Relaxed structures: Im-3m Na(111) on P63/mmc CuS(0001)

3 cells of Na(111) on 7 of CuS(0001), with [1-21] along [5-4-10]; the film is strained by −3.0% and −3.0% in the plane and +2.2% along its normal. The learned potential PET-MAD placed the film on the substrate, for up to three pairs of terminations. DFT then relaxed up to 6 Å on each side of the interface, with the rest of the substrate held and the rest of the film rigid, and the same atoms of each slab alone.

The interface (Cu42Na30S42), relaxed in r2SCAN+rVV10:
114
Lattice="-1.8775 9.7557 0 -7.5099 -6.5038 0 0 0 40.32" pbc="T T F"
Cu -7.516 -4.341 6.969
S -7.516 -2.173 6.984
S -3.761 -2.173 6.984
Cu -5.638 -1.089 6.969
Cu -1.883 -1.089 6.969
S -5.638 1.079 6.984
S -1.883 1.079 6.984
Cu -7.516 2.163 6.969
Cu -3.761 2.163 6.969
S -7.516 4.331 6.984
S -3.761 4.331 6.984
Cu -5.638 5.415 6.969
Cu -1.883 5.415 6.969
S -1.883 7.582 6.984
Cu -7.507 -2.171 9.26
Cu -3.752 -2.171 9.26
Cu -5.629 1.081 9.26
Cu -1.874 1.081 9.26
Cu -7.507 4.333 9.26
Cu -3.752 4.333 9.26
Cu -1.874 7.585 9.26
S -5.631 -3.256 10
S -7.508 -0.004 10
S -3.753 -0.004 10
S -9.386 3.248 10
S -5.631 3.248 10
S -1.876 3.248 10
S -3.753 6.5 10
S -5.632 -3.252 12.097
S -7.51 0 12.097
S -3.755 0 12.097
S 0 0 12.097
S -5.632 3.252 12.097
S -1.877 3.252 12.097
S -3.755 6.504 12.097
Cu -7.51 -4.336 12.792
Cu -5.632 -1.084 12.792
Cu -1.877 -1.084 12.792
Cu -7.51 2.168 12.792
Cu -3.755 2.168 12.792
Cu -5.632 5.42 12.792
Cu -1.877 5.42 12.792
S -7.51 -4.336 15.116
Cu -7.51 -2.168 15.116
Cu -3.755 -2.168 15.116
S -5.632 -1.084 15.116
S -1.877 -1.084 15.116
Cu -5.632 1.084 15.116
Cu -1.877 1.084 15.116
S -7.51 2.168 15.116
S -3.755 2.168 15.116
Cu -7.51 4.336 15.116
Cu -3.755 4.336 15.116
S -5.632 5.42 15.116
S -1.877 5.42 15.116
Cu -1.877 7.588 15.116
Cu -7.481 -4.331 17.502
Cu -5.605 -1.106 17.5
Cu -1.857 -1.111 17.503
Cu -7.462 2.181 17.497
Cu -3.748 2.178 17.503
Cu -5.614 5.426 17.529
Cu -1.869 5.431 17.503
S -7.484 0.003 18.12
S -3.733 0.004 18.136
S -9.366 3.249 18.129
S -1.859 3.257 18.139
S -5.611 -3.259 18.201
S -5.607 3.272 18.207
S -3.743 6.495 18.211
Cu -7.519 -0.011 20.341
Cu -0.039 -0.029 20.348
Cu -5.592 -3.292 20.434
Cu -3.766 0.027 20.357
Cu -1.869 3.236 20.359
Cu -5.638 3.298 20.437
Cu -3.82 6.475 20.443
S -7.516 -4.377 21.137
S -5.633 -1.081 21.111
S -7.524 2.148 21.106
S -1.869 5.407 21.127
S -1.908 -1.083 21.157
S -3.74 2.174 21.165
S -5.638 5.407 21.479
Na -7.475 -2.219 22.628
Na -1.914 7.582 22.647
Na -5.641 1.104 22.651
Na -3.803 -1.993 22.779
Na -1.879 1.072 22.763
Na -7.668 4.187 22.759
Na -3.573 4.269 22.789
Na -5.705 5.35 25.116
Na -7.644 -0.129 25.342
Na -7.525 -3.836 26.042
Na -4.455 1.842 26.05
Na -3.368 8.158 26.078
Na -7.859 3.03 27.24
Na -4.782 -1.444 27.295
Na -2.711 4.568 27.337
Na -7.641 -0.103 28.654
Na -2.009 0.981 28.654
Na -5.764 5.317 28.654
Na -7.015 -3.354 29.937
Na -5.138 2.066 29.937
Na -3.26 7.486 29.937
Na -4.51 -1.184 31.22
Na -8.265 3.152 31.22
Na -2.633 4.236 31.22
Na -7.644 -0.105 32.212
Na -2.011 0.979 32.212
Na -5.766 5.315 32.212
Na -7.018 -3.365 33.525
Na -5.141 2.055 33.525
Na -3.263 7.475 33.525

The strained slab of Im-3m Na(111) alone (Na30), relaxed in r2SCAN+rVV10:
30
Lattice="-1.8775 9.7557 0 -7.5099 -6.5038 0 0 0 24" pbc="T T F"
Na -3.248 7.419 6.548
Na -7.058 -3.37 6.551
Na -5.179 2.055 6.556
Na -4.53 -1.22 7.897
Na -8.308 3.134 7.934
Na -2.672 4.187 7.962
Na -7.664 -0.13 8.859
Na -2.044 0.943 8.875
Na -5.797 5.297 8.869
Na -7.054 -3.379 10.18
Na -5.175 2.04 10.182
Na -3.282 7.447 10.181
Na -4.542 -1.218 11.489
Na -8.296 3.123 11.504
Na -2.668 4.201 11.515
Na -7.671 -0.132 12.581
Na -2.038 0.952 12.581
Na -5.793 5.288 12.581
Na -7.045 -3.382 13.864
Na -5.167 2.037 13.864
Na -3.29 7.457 13.864
Na -4.54 -1.213 15.147
Na -8.295 3.123 15.147
Na -2.662 4.207 15.147
Na -7.673 -0.133 16.139
Na -2.041 0.95 16.139
Na -5.796 5.286 16.139
Na -7.048 -3.394 17.452
Na -5.17 2.026 17.452
Na -3.293 7.446 17.452
